Relaxed structures: Fm-3m Pt(110) on Pnma Ni2Ge(100)

5 cells of Pt(110) on 2 of Ni2Ge(100), with [001] along [010]; the film is strained by +3.0% and −3.8% in the plane and +1.1% along its normal. The learned potential PET-MAD placed the film on the substrate, for up to three pairs of terminations. DFT then relaxed up to 6 Å on each side of the interface, with the rest of the substrate held and the rest of the film rigid, and the same atoms of each slab alone.

The interface (Ge20Ni40Pt45), relaxed in r2SCAN+rVV10:
105
Lattice="3.7867 0 0 0 14.3303 0 0 0 38.4" pbc="T T F"
Ni 0.948 4.961 7.189
Ni 0.948 12.127 7.189
Ge 2.842 6.236 7.646
Ge 2.842 13.401 7.646
Ge 0.951 2.664 7.657
Ge 0.951 9.829 7.657
Ni 0.949 0.337 7.865
Ni 0.949 7.502 7.865
Ni 2.843 3.946 8.396
Ni 2.843 11.111 8.396
Ni 2.842 1.528 8.978
Ni 2.842 8.694 8.978
Ni 0.951 5.56 9.525
Ni 0.951 12.725 9.525
Ni 0.948 3.068 10.062
Ni 0.948 10.233 10.062
Ge 0.949 0.721 10.231
Ge 0.949 7.886 10.231
Ge 2.842 4.358 10.67
Ge 2.842 11.523 10.67
Ni 2.843 6.694 10.894
Ni 2.843 13.859 10.894
Ni 2.839 2.033 11.521
Ni 2.839 9.198 11.521
Ni 0.948 5.095 11.995
Ni 0.948 12.26 11.995
Ni 0.947 0.43 12.603
Ni 0.947 7.595 12.603
Ge 0.947 2.772 12.797
Ge 0.947 9.937 12.797
Ge 2.84 6.354 13.197
Ge 2.84 13.52 13.197
Ni 2.84 4.013 13.391
Ni 2.84 11.178 13.391
Ni 2.84 1.492 14.049
Ni 2.84 8.626 14.038
Ni 0.947 5.706 14.546
Ni 0.947 12.864 14.505
Ni 0.947 3.164 15.107
Ni 0.946 10.336 15.073
Ge 0.947 0.801 15.323
Ge 0.947 7.987 15.377
Ge 2.84 4.419 15.743
Ge 2.84 11.568 15.741
Ni 2.84 13.88 16.048
Ni 2.84 6.715 16.077
Ni 2.84 2.133 16.529
Ni 2.84 9.291 16.458
Ni 0.946 12.297 16.992
Ni 0.947 5.032 17.09
Ni 0.947 0.422 17.574
Ni 0.947 7.543 17.663
Ge 0.947 2.753 17.832
Ge 0.946 9.909 17.942
Ni 2.84 11.256 18.222
Ge 2.84 6.384 18.478
Ge 2.84 13.503 18.517
Ni 2.84 3.993 18.67
Ni 2.84 8.743 18.811
Ni 2.84 1.47 18.993
Pt 0.947 5.578 19.847
Pt 0.946 11.295 20.029
Pt 0.946 14.115 20.105
Pt 0.947 2.755 20.241
Pt 0.946 8.412 20.321
Pt 2.84 4.2 21.505
Pt 2.84 6.939 21.512
Pt 2.84 9.897 21.54
Pt 2.84 12.714 21.514
Pt 2.84 1.286 21.574
Pt 0.946 5.583 22.908
Pt 0.946 11.317 22.911
Pt 0.946 14.171 22.932
Pt 0.946 2.732 22.985
Pt 0.946 8.44 22.986
Pt 2.84 1.269 24.338
Pt 2.84 4.165 24.328
Pt 2.84 7.004 24.333
Pt 2.84 9.897 24.333
Pt 2.84 12.739 24.324
Pt 0.946 2.714 25.744
Pt 0.946 5.58 25.744
Pt 0.946 8.446 25.744
Pt 0.946 11.312 25.744
Pt 0.946 14.178 25.744
Pt 2.839 1.281 27.119
Pt 2.839 4.147 27.119
Pt 2.839 7.013 27.119
Pt 2.839 9.879 27.119
Pt 2.839 12.745 27.119
Pt 0.946 2.715 28.529
Pt 0.946 5.581 28.529
Pt 0.946 8.447 28.529
Pt 0.946 11.313 28.529
Pt 0.946 14.179 28.529
Pt 2.843 1.282 30.011
Pt 2.843 4.148 30.011
Pt 2.843 7.014 30.011
Pt 2.843 9.88 30.011
Pt 2.843 12.746 30.011
Pt 0.951 2.714 31.237
Pt 0.951 5.58 31.237
Pt 0.951 8.446 31.237
Pt 0.951 11.312 31.237
Pt 0.951 14.178 31.237

The strained slab of Fm-3m Pt(110) alone (Pt45), relaxed in r2SCAN+rVV10:
45
Lattice="3.7867 0 0 0 14.3303 0 0 0 25.6" pbc="T T F"
Pt 0.948 2.733 7.355
Pt 0.948 5.599 7.355
Pt 0.948 8.465 7.355
Pt 0.948 11.331 7.355
Pt 0.948 14.197 7.355
Pt 2.841 1.3 8.565
Pt 2.841 4.165 8.565
Pt 2.841 7.032 8.565
Pt 2.841 9.898 8.565
Pt 2.841 12.764 8.565
Pt 0.947 2.732 10.05
Pt 0.947 5.598 10.05
Pt 0.947 8.464 10.05
Pt 0.947 11.33 10.05
Pt 0.947 14.196 10.05
Pt 2.841 1.299 11.406
Pt 2.841 4.165 11.406
Pt 2.841 7.031 11.406
Pt 2.841 9.897 11.406
Pt 2.841 12.763 11.406
Pt 0.947 2.732 12.808
Pt 0.947 5.598 12.808
Pt 0.947 8.464 12.808
Pt 0.947 11.33 12.808
Pt 0.947 14.196 12.808
Pt 2.84 1.299 14.184
Pt 2.84 4.165 14.184
Pt 2.84 7.031 14.184
Pt 2.84 9.898 14.184
Pt 2.84 12.763 14.184
Pt 0.947 2.733 15.593
Pt 0.947 5.599 15.593
Pt 0.947 8.465 15.593
Pt 0.947 11.331 15.593
Pt 0.947 14.197 15.593
Pt 2.844 1.3 17.075
Pt 2.844 4.167 17.075
Pt 2.844 7.033 17.075
Pt 2.844 9.899 17.075
Pt 2.844 12.765 17.075
Pt 0.952 2.733 18.302
Pt 0.952 5.599 18.302
Pt 0.952 8.465 18.302
Pt 0.952 11.331 18.302
Pt 0.952 14.197 18.302
